Relaxed structures from a DFT study of the reaction Si-C + HF → Si-F + H-C of one molecule with one Si-C bond in amorphous silicon oxycarbide with 9% C and no H (modelled as Si42C10O64)

They can include metastable forms, forms that only their symmetry keeps from distorting, and reference structures, such as a clean host or a free molecule. Many lattices were held, and may come from another functional. Learned potentials proposed many of the starting structures, and made any amorphous part.

A cell of the film with the gas or its products, at a minimum along the reaction's path (10 C, 1 F, 1 H, 64 O and 42 Si atoms), relaxed in r2SCAN+rVV10:
118
Lattice="11.4653 -0.0098 0.0348 -0.0104 11.7536 -0.1837 0.0364 -0.1831 11.8966" pbc="T T T"
Si 8.131 8.653 0.153
Si 2.546 3.941 0.288
Si 5.302 9.493 0.334
O 3.432 0.648 0.449
O 9.158 5.434 0.448
O 0.421 10.204 0.423
Si 5.569 3.989 0.599
O 1.149 3.264 0.778
Si 8.683 3.959 0.911
C 9.829 8.27 0.944
O 3.76 9.367 0.96
C 6.927 9.511 1.319
C 0.148 5.757 1.535
Si 9.904 6.434 1.481
C 7.883 1.172 1.592
C 3.879 4.015 1.568
O 11.165 0.589 1.787
C 7.017 4.104 1.788
Si 0.439 10.942 1.843
Si 0.139 3.897 1.907
O 3.957 7.032 1.926
Si 3.252 0.219 2.012
C 9.924 3.197 2.044
Si 7.521 11.222 1.99
Si 3.087 8.399 2.055
O 9.111 10.825 2.134
Si 9.79 1.331 2.24
O 1.528 8.007 2.222
O 1.982 11.064 2.216
O 4.619 11.304 2.353
O 6.856 6.944 2.513
Si 9.772 9.367 2.485
Si 6.982 2.478 2.71
Si 3.826 5.572 2.657
O 2.942 1.576 2.783
Si 1.004 6.622 2.943
Si 7.134 8.498 2.868
Si 3.936 2.806 3.04
O 9.248 6.086 2.961
O 11.207 9.933 2.988
Si 6.726 5.434 3.106
O 5.443 2.204 3.182
O 0.855 3.61 3.366
O 5.161 5.239 3.49
H 5.087 8.567 3.459
O 8.674 8.693 3.476
F 3.245 9.1 3.488
O 6.855 11.546 3.482
Si 5.384 10.864 3.727
O 9.948 1.48 3.919
Si 9.466 3.06 3.869
C 2.408 5.838 3.864
O 7.852 2.843 4.046
C 5.877 9.126 3.954
O 11.361 6.733 4.186
O 3.291 3.36 4.447
Si 9.97 5.932 4.426
Si 1.876 4.177 4.496
O 7.323 5.399 4.624
O 10.011 4.315 4.743
O 4.316 11.248 4.879
O 4.503 7.259 5.051
Si 3.015 6.776 5.355
Si 5.614 8.311 5.538
O 9.265 6.612 5.703
O 1.99 7.972 5.822
O 1.125 4.167 5.943
Si 7.711 6.201 5.97
O 6.881 7.564 6.18
Si 4.123 10.66 6.378
O 4.97 9.299 6.631
O 3.347 5.888 6.701
O 2.608 10.325 6.842
Si 1.887 8.899 7.175
O 7.524 5.284 7.267
O 4.883 0.027 7.398
Si 0.87 4.475 7.518
O 0.378 9.218 7.673
O 1.221 6.01 7.97
O 10.792 4.545 8.059
Si 2.787 6.403 8.142
O 2.753 8.023 8.299
O 1.881 3.507 8.366
O 10.293 7.299 8.565
O 9.368 10.018 8.55
Si 5.723 0.055 8.741
O 6.574 1.426 8.74
Si 10.589 8.898 8.709
O 4.551 3.076 8.803
O 6.788 10.615 8.807
Si 7.445 5.272 8.876
Si 10.407 5.758 9.137
Si 3.196 3.792 9.288
O 3.433 5.433 9.267
O 6.952 3.86 9.42
O 6.402 6.406 9.41
O 8.886 5.46 9.544
Si 5.93 2.656 9.574
Si 8.205 10.543 9.616
O 4.523 0.198 9.843
O 10.979 9.126 10.245
O 11.34 5.563 10.478
O 8.288 0.21 10.672
O 8.224 9.355 10.707
O 3.011 3.119 10.76
Si 6.12 6.641 10.994
O 5.268 8.02 11.203
Si 4.797 0.488 11.412
C 5.883 2.087 11.404
O 8.607 2.789 11.496
O 5.561 5.217 11.602
O 1.024 7.57 11.561
O 5.521 10.809 11.606
Si 7.717 1.42 11.668
O 2.282 5.303 11.723
Si 0.823 5.976 11.717
O 7.53 7.03 11.687
Si 11.318 8.67 11.733

A cell of the film after the reaction (10 C, 1 F, 1 H, 64 O and 42 Si atoms), relaxed in r2SCAN+rVV10:
118
Lattice="11.4653 -0.0098 0.0348 -0.0104 11.7536 -0.1837 0.0364 -0.1831 11.8966" pbc="T T T"
Si 8.114 8.64 0.202
Si 2.536 3.949 0.265
Si 5.309 9.482 0.315
O 3.447 0.613 0.442
O 9.191 5.435 0.435
O 0.328 10.262 0.382
Si 5.561 3.981 0.588
O 1.125 3.294 0.751
Si 8.68 3.974 0.907
C 9.827 8.271 0.94
O 3.75 9.331 0.873
C 6.891 9.496 1.378
C 3.861 3.989 1.546
Si 9.911 6.443 1.479
C 7.908 1.179 1.578
C 0.166 5.796 1.551
O 11.166 0.605 1.826
C 7.008 4.12 1.779
O 3.95 6.962 1.845
Si 0.424 10.942 1.83
Si 0.136 3.925 1.902
Si 3.252 0.174 2.001
C 9.921 3.226 2.049
Si 3.172 8.372 2.03
Si 7.498 11.242 1.996
O 9.074 10.813 2.191
O 1.978 11.012 2.176
Si 9.795 1.364 2.252
O 1.617 8.061 2.358
O 4.6 11.24 2.362
Si 9.766 9.357 2.48
Si 3.809 5.539 2.638
O 6.747 6.973 2.63
Si 6.978 2.476 2.695
O 2.938 1.534 2.768
O 9.222 6.084 2.943
Si 3.919 2.779 3.01
Si 1.015 6.655 2.976
Si 7.112 8.51 2.953
O 11.204 9.923 2.97
O 5.432 2.199 3.139
Si 6.684 5.422 3.131
O 0.852 3.608 3.351
F 3.602 9.101 3.384
O 6.775 11.666 3.43
O 5.124 5.17 3.493
O 8.709 8.622 3.456
Si 5.359 10.874 3.766
O 9.942 1.517 3.933
Si 9.453 3.093 3.873
C 2.404 5.824 3.867
O 7.839 2.852 4.035
O 11.337 6.76 4.191
C 6.252 9.348 4.311
O 3.28 3.329 4.421
Si 9.935 5.97 4.418
Si 1.877 4.162 4.482
O 7.287 5.358 4.645
O 9.99 4.353 4.75
O 4.51 7.329 4.826
H 7.107 9.831 4.812
O 4.24 11.221 4.886
Si 3.062 6.819 5.297
Si 5.575 8.276 5.567
O 9.19 6.66 5.67
O 2.033 8.012 5.779
O 1.133 4.124 5.928
Si 7.67 6.153 5.996
O 6.728 7.421 6.299
Si 4.063 10.617 6.386
O 4.79 9.183 6.646
O 3.484 6.011 6.667
O 2.539 10.363 6.87
Si 1.859 8.905 7.155
O 7.611 5.209 7.287
O 4.919 -0.068 7.385
Si 0.893 4.46 7.495
O 0.329 9.185 7.614
O 1.272 6.003 7.857
O 10.833 4.536 8.083
Si 2.819 6.43 8.097
O 1.908 3.503 8.346
O 2.7 8.04 8.303
O 10.261 7.261 8.509
O 9.355 9.98 8.578
Si 5.725 0.013 8.743
O 6.561 1.393 8.724
Si 10.573 8.854 8.681
O 4.57 3.082 8.797
O 6.789 10.579 8.833
Si 7.492 5.225 8.894
Si 10.422 5.751 9.143
O 3.442 5.446 9.226
Si 3.214 3.805 9.27
O 6.981 3.817 9.426
O 6.462 6.376 9.416
Si 5.938 2.63 9.566
O 8.923 5.411 9.586
Si 8.204 10.524 9.645
O 4.522 0.172 9.839
O 11.011 9.026 10.209
O 11.385 5.657 10.47
O 8.301 0.211 10.663
O 3.01 3.131 10.739
O 8.217 9.363 10.767
Si 6.138 6.624 10.989
O 5.312 8.024 11.159
Si 4.81 0.47 11.406
C 5.889 2.07 11.396
O 8.611 2.8 11.494
O 5.552 5.203 11.579
O 5.558 10.804 11.605
Si 7.733 1.423 11.662
O 2.293 5.317 11.707
Si 0.852 6.021 11.737
O 7.52 7.009 11.745
O 1.068 7.621 11.667
Si 11.31 8.677 11.731

A cell of the film with the gas or its products, at a minimum along the reaction's path (10 C, 1 F, 1 H, 64 O and 42 Si atoms), relaxed in r2SCAN+rVV10:
118
Lattice="12.1767 0.158 0.2167 0.1586 11.6059 -0.4266 0.2166 -0.4225 12.1184" pbc="T T T"
Si 0.805 10.478 -0.228
O 0.746 0.477 0.04
Si 2.375 4.07 0.185
O 7.178 9.513 0.216
Si 4.47 6.042 0.333
C 3.71 2.815 0.625
C 4.888 7.865 0.575
Si 3.095 8.612 0.704
Si 11.931 4.851 0.889
Si 5.447 3.314 0.978
O 3.461 0.156 1.08
O 6.45 2.007 1.081
O 10.755 5.922 1.08
C 11.389 3.07 1.176
C 1.676 7.461 1.166
Si 9.446 2.893 1.266
O 0.514 10.111 1.323
C 8.34 4.523 1.44
C 1.284 4.549 1.737
Si 7.716 9.902 1.665
O 7.591 11.469 1.685
Si 3.143 1.553 1.845
O 3.797 5.768 1.879
Si 0.564 8.664 2.046
O 3.123 9.641 1.958
Si 9.55 5.679 2.082
O 9.262 9.681 2.065
O 1.576 1.756 2.247
Si 2.218 6.07 2.333
Si 5.745 7.77 2.344
O 11.287 8.149 2.305
Si 7.297 1.411 2.368
Si 0.515 2.979 2.44
O 8.782 2.067 2.524
O 5.706 3.897 2.501
O 8.938 7.095 2.492
O 6.396 6.325 2.611
O 6.91 8.872 2.607
Si 7.002 4.82 2.767
Si 9.811 8.405 2.853
O 5.238 10.855 2.968
O 3.938 1.588 3.253
Si 4.066 9.761 3.251
O 10.2 4.925 3.38
O 4.646 8.249 3.46
O 0.948 8.878 3.609
O 6.498 1.503 3.786
O 2.011 6.545 3.909
Si 5.092 0.755 4.031
O 12.201 3.104 4.214
O 7.704 4.581 4.222
O 9.776 8.488 4.463
O 3.209 10.326 4.461
Si 9.263 4.647 4.691
Si 1.123 7.705 4.713
O 9.814 3.266 5.341
O 11.883 7.16 5.305
Si 10.293 7.399 5.548
O 4.744 0.557 5.602
Si 11.406 3.016 5.631
O 9.507 5.97 5.588
Si 3.522 11.435 5.626
O 2.124 0.879 5.955
O 1.678 8.449 6.058
O 11.745 1.631 6.426
O 11.79 4.189 6.692
O 3.337 10.453 6.924
Si 0.873 0.886 6.98
O 9.96 8.046 6.97
O 0.8 10.933 7.014
Si 1.896 9.69 7.109
F 3.928 1.383 7.833
H 3.032 1.676 8
Si 11.143 4.569 8.141
O 1.424 1.885 8.198
O 9.591 4.064 8.291
O 11.306 6.169 8.276
Si 10.341 7.456 8.412
O 1.834 9.076 8.597
O 2.361 4.384 8.857
O 11.043 8.728 9.113
O 7.053 3.394 9.182
O 4.963 4.961 9.224
O 9.038 6.923 9.219
Si 1.333 3.162 9.284
O 11.988 3.841 9.31
O 3.358 7.006 9.277
Si 8.664 3.312 9.398
O 9.151 1.761 9.494
Si 3.44 5.385 9.602
Si 2.308 8.16 9.823
Si 5.719 3.774 10.045
O 4.678 2.52 10.078
O 9.891 10.981 10.109
O 6.873 7.87 10.269
Si 10.572 9.539 10.427
O 1.141 7.197 10.453
O 3.614 0.179 10.648
Si 8.417 7.447 10.615
Si 9.9 0.976 10.695
O 11.487 1.341 10.697
O 8.869 4.025 10.838
Si 3.573 1.76 10.998
C 1.819 2.49 10.96
O 9.492 8.562 11.132
O 5.303 9.847 11.056
C 2.661 9.238 11.334
O 11.885 9.752 11.308
Si 3.899 10.598 11.319
O 0.512 4.961 11.408
C 3.181 5.234 11.426
Si 6.109 8.538 11.543
Si 0.372 1.497 11.681
Si 1.573 6.188 11.656
O 8.249 6.324 11.776
C 6.067 4.312 11.855
Si 7.917 4.735 11.967
O 9.296 1.522 12.1

A cell of the film with the gas or its products, at a minimum along the reaction's path (10 C, 1 F, 1 H, 64 O and 42 Si atoms), relaxed in r2SCAN+rVV10:
118
Lattice="12.1767 0.158 0.2167 0.1586 11.6059 -0.4266 0.2166 -0.4225 12.1184" pbc="T T T"
Si 0.806 10.454 -0.213
O 0.747 0.453 0.053
Si 2.369 4.049 0.192
O 7.169 9.537 0.239
Si 4.471 6.01 0.336
C 3.709 2.792 0.625
C 4.897 7.838 0.585
Si 3.104 8.589 0.709
Si 11.927 4.83 0.906
Si 5.443 3.286 0.99
O 3.473 0.138 1.087
O 6.434 1.968 1.126
O 10.743 5.896 1.089
C 11.384 3.048 1.197
C 1.686 7.443 1.181
Si 9.437 2.868 1.291
O 0.53 10.091 1.342
C 8.328 4.498 1.456
Si 7.709 9.888 1.695
Si 3.137 1.534 1.845
C 1.283 4.528 1.752
O 7.566 11.451 1.783
O 3.801 5.746 1.888
O 3.161 9.635 1.951
Si 9.538 5.659 2.091
Si 0.568 8.64 2.056
O 9.258 9.663 2.079
O 1.574 1.734 2.258
Si 2.223 6.047 2.345
O 11.289 8.13 2.306
Si 7.285 1.4 2.421
Si 5.737 7.742 2.36
Si 0.513 2.961 2.457
O 5.698 3.875 2.515
O 8.931 7.081 2.488
O 8.771 2.05 2.559
O 6.391 6.302 2.642
O 6.895 8.851 2.622
Si 6.995 4.796 2.788
Si 9.813 8.382 2.857
O 5.248 10.845 3.084
O 3.923 1.56 3.268
Si 4.068 9.739 3.264
O 10.193 4.916 3.393
O 4.639 8.23 3.482
O 0.953 8.852 3.62
O 6.481 1.514 3.847
O 2.019 6.524 3.922
Si 5.076 0.766 4.073
O 12.203 3.087 4.23
O 7.704 4.559 4.239
O 3.164 10.327 4.437
O 9.787 8.454 4.467
Si 9.264 4.628 4.708
Si 1.134 7.682 4.728
O 11.895 7.144 5.332
O 9.817 3.245 5.351
O 9.514 5.948 5.608
Si 10.301 7.377 5.564
Si 3.45 11.409 5.601
O 4.678 0.618 5.672
Si 11.409 2.988 5.65
O 2.133 0.916 6.018
O 1.707 8.438 6.063
O 11.745 1.594 6.426
H 4.792 2.124 6.601
O 11.791 4.154 6.718
O 3.339 10.471 6.927
Si 0.864 0.887 7.035
O 9.959 8.037 6.979
O 0.804 10.907 7.005
F 4.726 2.949 7.054
Si 1.897 9.677 7.123
Si 11.145 4.545 8.166
O 1.327 1.835 8.27
O 9.594 4.028 8.312
O 11.294 6.151 8.273
Si 10.335 7.437 8.42
O 1.852 9.064 8.609
O 2.352 4.361 8.872
O 11.034 8.704 9.134
O 7.054 3.352 9.193
O 4.965 4.946 9.248
O 9.03 6.901 9.224
Si 1.331 3.128 9.287
O 3.357 6.981 9.284
Si 8.664 3.274 9.413
O 11.99 3.856 9.353
O 9.142 1.72 9.52
Si 3.435 5.355 9.604
Si 2.313 8.135 9.835
O 4.657 2.467 10.036
Si 5.704 3.727 10.028
O 9.878 10.946 10.15
O 6.882 7.864 10.29
O 1.143 7.179 10.466
Si 10.566 9.505 10.456
O 3.603 0.152 10.649
Si 8.418 7.412 10.627
Si 9.888 0.942 10.727
O 11.471 1.31 10.728
O 8.868 3.986 10.856
Si 3.554 1.737 10.99
C 1.809 2.472 10.978
O 5.298 9.824 11.062
O 9.493 8.518 11.162
C 2.662 9.215 11.345
O 11.882 9.72 11.334
Si 3.896 10.576 11.324
O 0.511 4.949 11.433
C 3.18 5.211 11.434
Si 6.116 8.527 11.562
Si 0.368 1.475 11.698
Si 1.577 6.168 11.668
O 8.233 6.285 11.78
C 6.06 4.264 11.854
Si 7.906 4.695 11.974
O 9.282 1.489 12.132

A cell of the film after the reaction (10 C, 1 F, 1 H, 64 O and 42 Si atoms), relaxed in r2SCAN+rVV10:
118
Lattice="12.1767 0.158 0.2167 0.1586 11.6059 -0.4266 0.2166 -0.4225 12.1184" pbc="T T T"
Si 0.81 10.493 -0.326
Si 2.37 3.957 0.062
O 7.216 9.394 0.221
Si 4.464 6.018 0.3
C 3.796 2.774 0.388
C 4.867 7.83 0.561
Si 3.083 8.592 0.637
Si 5.498 3.357 0.92
Si 11.928 4.814 0.874
O 3.482 0.118 0.974
O 6.445 2.022 1.065
O 10.793 5.916 1.127
C 1.669 7.431 1.099
C 11.307 3.052 1.223
O 0.533 10.088 1.218
Si 9.388 2.886 1.289
C 8.349 4.534 1.471
O 7.46 11.45 1.606
Si 3.177 1.542 1.672
C 1.314 4.482 1.667
Si 7.663 9.889 1.668
O 3.798 5.734 1.844
O 3.106 9.648 1.869
Si 0.552 8.648 1.956
O 1.619 1.753 2.115
Si 9.567 5.691 2.105
O 9.202 9.731 2.108
O 11.248 8.203 2.212
Si 2.209 6.022 2.266
Si 7.254 1.39 2.352
Si 0.53 2.941 2.405
Si 5.686 7.764 2.361
O 8.742 2.022 2.531
O 5.702 3.915 2.463
O 8.927 7.115 2.453
O 6.832 8.89 2.622
O 6.371 6.343 2.68
Si 6.992 4.838 2.78
Si 9.793 8.429 2.821
O 5.173 10.874 2.984
O 3.963 1.629 3.09
Si 3.988 9.783 3.196
O 10.208 4.97 3.419
O 4.558 8.271 3.445
O 0.939 8.843 3.521
O 6.47 1.491 3.779
O 1.979 6.503 3.838
Si 5.032 0.796 3.985
O 12.232 3.035 4.179
O 7.703 4.573 4.229
O 3.065 10.409 4.337
O 9.78 8.482 4.427
Si 1.114 7.68 4.636
Si 9.261 4.655 4.712
O 9.838 3.273 5.331
O 11.872 7.163 5.267
Si 10.284 7.405 5.524
O 4.617 0.656 5.557
Si 11.43 2.989 5.602
O 9.49 5.979 5.611
Si 3.255 -0.141 5.948
O 2.092 0.966 6.021
O 1.712 8.438 5.957
O 11.703 1.59 6.392
O 11.873 4.179 6.627
O 3.338 10.479 6.823
O 9.936 8.087 6.926
Si 0.811 0.877 7.019
Si 1.915 9.662 7.03
O 0.798 10.88 6.963
Si 11.227 4.646 8.052
O 11.384 6.253 8.139
O 9.684 4.147 8.208
O 1.188 1.818 8.278
Si 10.375 7.498 8.353
O 1.927 8.989 8.494
O 2.249 4.385 8.836
O 11.036 8.801 9.036
O 7.258 3.831 9.05
O 4.873 4.634 9.227
O 9.125 6.911 9.206
Si 1.244 3.134 9.264
O 11.947 3.938 9.296
O 3.428 6.897 9.252
F 3.583 2.265 9.449
Si 8.797 3.453 9.361
O 9.079 1.847 9.467
Si 3.415 5.259 9.576
Si 2.366 8.081 9.743
Si 5.988 3.791 10.049
O 9.775 11.007 10.065
O 5.794 2.162 10.31
O 6.914 7.76 10.267
O 1.179 7.15 10.381
Si 10.548 9.599 10.352
O 3.905 0.101 10.557
Si 8.489 7.432 10.599
Si 9.76 1.006 10.677
O 11.344 1.321 10.711
Si 4.325 1.641 10.745
H 2.1 1.585 10.772
O 8.985 4.043 10.87
C 1.536 2.498 10.994
O 5.368 9.745 11.039
O 9.516 8.596 11.085
C 2.68 9.222 11.233
O 11.881 9.805 11.203
Si 3.977 10.524 11.242
O 0.478 4.939 11.388
C 3.17 5.161 11.392
Si 6.148 8.433 11.539
Si 1.571 6.137 11.599
O 8.385 6.336 11.789
Si 12.353 1.654 11.937
C 6.141 4.396 11.853
Si 8.005 4.766 11.981
O 0.921 0.077 12.097
O 9.197 1.543 12.105

A cell of the film with the gas or its products, at a minimum along the reaction's path (10 C, 1 F, 1 H, 64 O and 42 Si atoms), relaxed in r2SCAN+rVV10:
118
Lattice="12.1767 0.158 0.2167 0.1586 11.6059 -0.4266 0.2166 -0.4225 12.1184" pbc="T T T"
Si 0.818 10.445 -0.258
O 0.795 0.441 0.019
Si 2.369 4.049 0.152
O 7.166 9.539 0.184
Si 4.465 6.005 0.299
C 4.9 7.832 0.541
C 3.707 2.779 0.575
Si 3.113 8.588 0.679
Si 11.901 4.772 0.794
Si 5.439 3.276 0.941
O 3.513 0.13 1.044
O 6.435 1.962 1.072
O 10.808 5.911 1.094
C 1.695 7.446 1.148
C 11.415 2.979 1.225
Si 9.464 2.853 1.252
O 0.525 10.081 1.292
C 8.354 4.495 1.378
Si 7.715 9.884 1.639
C 1.279 4.506 1.683
O 7.586 11.448 1.72
Si 3.164 1.519 1.813
O 3.792 5.737 1.846
O 3.167 9.637 1.917
Si 9.567 5.649 2.036
Si 0.574 8.639 2.022
O 9.263 9.647 2.023
O 1.609 1.711 2.241
Si 2.204 6.026 2.297
Si 5.748 7.735 2.308
O 11.295 8.136 2.293
Si 7.288 1.394 2.369
Si 0.536 2.934 2.416
O 8.771 2.051 2.512
O 5.714 3.871 2.459
O 8.947 7.06 2.457
O 6.403 6.292 2.575
O 6.909 8.841 2.567
Si 7.017 4.789 2.721
Si 9.811 8.374 2.819
O 5.263 10.838 3.026
O 3.961 1.56 3.224
Si 4.085 9.735 3.225
O 10.197 4.883 3.34
O 4.654 8.22 3.433
O 0.967 8.855 3.584
O 6.504 1.5 3.801
O 1.993 6.505 3.877
Si 5.098 0.754 4.049
O 12.241 3.079 4.198
O 7.712 4.551 4.181
O 9.763 8.451 4.431
O 3.183 10.301 4.409
Si 9.272 4.61 4.65
Si 1.132 7.68 4.688
O 9.826 3.229 5.304
O 11.884 7.166 5.309
Si 10.285 7.375 5.522
O 4.706 0.58 5.628
Si 11.418 2.961 5.583
O 9.53 5.925 5.562
Si 3.486 11.401 5.559
O 2.149 0.897 5.962
O 1.719 8.425 6.026
O 11.748 1.576 6.376
O 11.805 4.136 6.651
O 9.91 8.02 6.94
O 3.349 10.47 6.893
Si 0.877 0.866 6.966
O 0.812 10.897 6.959
Si 1.914 9.671 7.077
Si 11.108 4.556 8.044
O 1.327 1.846 8.192
O 9.587 3.996 8.25
O 11.271 6.147 8.203
Si 10.312 7.439 8.381
O 1.863 9.065 8.567
O 2.377 4.357 8.807
O 6.962 3.236 9.028
O 11.025 8.702 9.083
Si 1.39 3.109 9.222
O 4.967 4.931 9.175
O 9.041 6.879 9.217
O 3.368 6.983 9.234
Si 8.573 3.248 9.303
O 12.017 3.886 9.255
O 9.149 1.737 9.483
Si 3.449 5.364 9.565
Si 2.327 8.141 9.793
O 4.607 2.473 9.967
Si 5.691 3.704 9.966
O 9.857 10.944 10.095
O 6.889 7.849 10.246
H 11.371 3.892 10.363
O 1.158 7.187 10.425
Si 10.567 9.513 10.407
O 3.6 0.145 10.606
Si 8.423 7.412 10.613
Si 9.893 0.939 10.684
O 11.494 1.236 10.689
O 8.598 4.076 10.667
C 1.795 2.468 10.927
Si 3.541 1.727 10.953
O 5.3 9.81 10.992
O 9.505 8.522 11.126
F 10.851 3.766 11.257
C 2.675 9.209 11.308
O 11.891 9.744 11.269
Si 3.908 10.57 11.282
O 0.563 4.97 11.388
C 3.19 5.214 11.385
Si 6.115 8.519 11.511
Si 1.601 6.188 11.637
Si 0.365 1.444 11.678
C 6.029 4.263 11.81
O 8.227 6.313 11.793
Si 7.854 4.723 11.931
O 9.289 1.498 12.08

A cell of the film with the gas or its products, at a minimum along the reaction's path (10 C, 1 F, 1 H, 64 O and 42 Si atoms), relaxed in r2SCAN+rVV10:
118
Lattice="12.1767 0.158 0.2167 0.1586 11.6059 -0.4266 0.2166 -0.4225 12.1184" pbc="T T T"
Si 0.781 10.394 -0.259
Si 2.394 4.003 0.167
O 7.099 9.618 0.183
Si 4.492 5.981 0.314
C 4.906 7.811 0.547
C 3.733 2.739 0.585
Si 3.11 8.553 0.678
Si 11.984 4.766 0.93
O 3.475 0.088 1.031
Si 5.465 3.23 0.963
O 6.456 1.914 1.111
O 10.811 5.837 1.11
C 11.412 2.996 1.183
C 1.705 7.394 1.155
Si 9.46 2.838 1.268
O 0.533 10.051 1.304
C 8.355 4.476 1.407
Si 7.721 9.87 1.623
Si 3.161 1.478 1.807
C 1.333 4.46 1.762
O 7.648 11.426 1.829
O 3.827 5.713 1.864
O 3.168 9.596 1.92
O 9.282 9.588 1.92
Si 0.584 8.6 2.018
Si 9.573 5.611 2.069
O 1.592 1.659 2.212
Si 2.249 6.003 2.33
Si 5.758 7.721 2.312
O 11.31 8.084 2.257
Si 7.304 1.372 2.423
Si 0.543 2.886 2.441
O 8.952 7.031 2.434
O 8.783 2.048 2.542
O 5.726 3.84 2.477
O 6.406 6.274 2.585
O 6.934 8.813 2.551
Si 7.015 4.773 2.745
Si 9.824 8.348 2.767
O 5.263 10.817 3.029
O 3.942 1.521 3.226
Si 4.084 9.713 3.229
O 10.204 4.857 3.373
O 4.673 8.207 3.444
O 0.969 8.823 3.578
O 6.484 1.495 3.833
O 2.038 6.495 3.901
Si 5.085 0.729 4.063
O 12.205 3.003 4.201
O 7.714 4.536 4.201
O 9.781 8.454 4.374
O 3.173 10.28 4.407
Si 9.27 4.609 4.688
Si 1.136 7.656 4.688
O 9.818 3.23 5.346
O 11.884 7.124 5.251
Si 10.295 7.389 5.486
O 4.682 0.553 5.638
Si 11.41 2.935 5.62
O 9.506 5.956 5.553
Si 3.463 11.37 5.572
O 2.127 0.866 5.997
O 1.691 8.404 6.032
O 11.731 1.544 6.407
O 11.828 4.108 6.666
O 9.966 8.094 6.88
O 3.332 10.427 6.899
Si 0.858 0.845 7.013
O 0.798 10.871 7.002
Si 1.893 9.638 7.097
Si 11.166 4.552 8.087
O 11.236 6.158 8.091
O 1.304 1.819 8.239
O 9.619 4.013 8.27
Si 10.286 7.444 8.318
O 1.848 9.004 8.576
O 2.386 4.315 8.84
O 8.907 6.966 9.036
O 11.012 8.667 9.082
O 7.082 3.341 9.185
O 4.983 4.891 9.205
Si 1.329 3.11 9.259
O 12.012 3.907 9.305
O 3.377 6.937 9.256
Si 8.694 3.262 9.371
O 9.154 1.712 9.494
Si 3.457 5.316 9.582
Si 2.313 8.079 9.802
O 4.68 2.424 9.991
Si 5.72 3.692 10.019
O 9.917 10.94 10.1
O 6.833 7.848 10.235
O 1.161 7.099 10.431
Si 10.544 9.467 10.402
Si 8.378 7.396 10.503
O 3.58 0.116 10.594
Si 9.91 0.929 10.694
O 11.483 1.333 10.685
F 10.678 6.093 10.705
O 8.936 4.024 10.805
H 10.251 5.251 10.795
Si 3.566 1.698 10.947
C 1.826 2.436 10.946
O 5.249 9.776 10.963
O 9.398 8.536 11.058
C 2.641 9.166 11.309
O 11.849 9.634 11.312
Si 3.865 10.534 11.265
C 3.213 5.166 11.41
O 0.591 4.846 11.454
Si 6.092 8.517 11.508
Si 1.602 6.115 11.648
Si 0.384 1.44 11.666
O 8.177 6.273 11.678
C 6.081 4.215 11.828
Si 7.907 4.686 11.939
O 0.936 -0.031 12.105
O 9.299 1.476 12.099

A cell of the film with the gas or its products, at a minimum along the reaction's path (10 C, 1 F, 1 H, 64 O and 42 Si atoms), relaxed in r2SCAN+rVV10:
118
Lattice="12.1767 0.158 0.2167 0.1586 11.6059 -0.4266 0.2166 -0.4225 12.1184" pbc="T T T"
Si 0.882 10.477 -0.325
Si 2.327 4.076 0.07
O 7.28 9.27 0.237
Si 4.448 6 0.264
Si 11.862 5.057 0.423
C 3.668 2.835 0.553
C 4.888 7.813 0.553
Si 3.134 8.615 0.647
Si 5.408 3.303 0.912
O 6.352 1.956 1.02
O 10.721 6.002 0.985
O 3.554 0.183 1.068
C 1.68 7.495 1.073
O 0.569 10.122 1.228
Si 9.362 2.682 1.289
C 11.291 2.634 1.424
H 11.115 3.725 1.427
C 8.358 4.443 1.395
C 1.1 4.513 1.472
O 7.351 11.373 1.534
Si 7.662 9.836 1.679
Si 3.169 1.574 1.805
O 3.696 5.684 1.778
O 3.163 9.661 1.881
Si 9.543 5.673 1.996
Si 0.556 8.68 1.954
O 1.624 1.761 2.243
Si 2.105 6.029 2.178
O 11.255 8.22 2.199
O 9.192 9.736 2.156
Si 7.15 1.308 2.304
Si 5.702 7.718 2.338
Si 0.49 2.909 2.414
O 5.701 3.865 2.44
O 8.924 7.098 2.4
O 8.639 1.897 2.507
O 6.372 6.277 2.589
O 6.836 8.842 2.642
Si 7.007 4.773 2.717
Si 9.794 8.401 2.813
O 5.213 10.83 3.045
O 3.949 1.603 3.226
Si 4.032 9.734 3.22
O 10.22 4.956 3.3
O 4.569 8.204 3.431
O 0.943 8.846 3.523
O 6.468 1.443 3.772
O 1.917 6.473 3.768
Si 5.05 0.749 4.045
O 0.147 3.026 4.001
O 7.727 4.545 4.163
O 9.781 8.424 4.419
O 3.111 10.344 4.367
Si 9.293 4.624 4.611
Si 1.115 7.667 4.624
O 9.857 3.228 5.21
O 11.887 7.15 5.285
O 9.521 5.921 5.547
Si 10.293 7.357 5.52
Si 3.455 11.44 5.516
O 4.686 0.602 5.623
Si 11.443 3.019 5.571
O 2.133 0.944 5.909
O 1.735 8.418 5.949
O 11.754 1.628 6.359
O 11.763 4.21 6.617
O 3.356 10.494 6.831
Si 0.877 0.886 6.933
O 9.927 8.013 6.93
O 0.81 10.896 6.859
Si 1.925 9.685 6.984
Si 11.129 4.549 8.077
O 1.373 1.797 8.186
O 9.586 4.004 8.239
O 11.281 6.147 8.224
Si 10.328 7.435 8.374
O 1.942 9.13 8.488
O 2.404 4.343 8.763
O 7.024 3.281 9.089
O 4.996 4.938 9.14
O 11.057 8.703 9.056
Si 1.357 3.115 9.17
O 12.035 3.834 9.185
O 9.039 6.906 9.2
O 3.431 7.005 9.153
Si 8.643 3.232 9.321
O 9.16 1.691 9.443
Si 3.467 5.374 9.487
Si 2.459 8.233 9.7
O 4.609 2.504 9.956
Si 5.707 3.721 9.956
O 9.831 10.894 10.077
O 6.901 7.83 10.248
O 1.246 7.383 10.339
Si 10.605 9.495 10.388
O 3.699 0.168 10.622
Si 8.451 7.406 10.622
Si 9.866 0.887 10.659
O 11.462 1.176 10.713
O 8.779 3.953 10.751
Si 3.537 1.751 10.931
C 1.769 2.485 10.886
O 0.526 5.297 11.125
O 9.585 8.477 11.131
O 5.433 9.857 11.138
O 11.938 9.799 11.217
C 3.185 5.254 11.313
C 2.777 9.263 11.264
Si 4.013 10.614 11.319
F 11.24 3.648 11.545
Si 1.672 6.348 11.512
Si 6.156 8.47 11.544
Si 0.345 1.437 11.658
O 8.269 6.241 11.741
C 6.048 4.267 11.786
Si 7.904 4.659 11.913
O 9.222 1.439 12.047
O 1.09 0.051 12.095
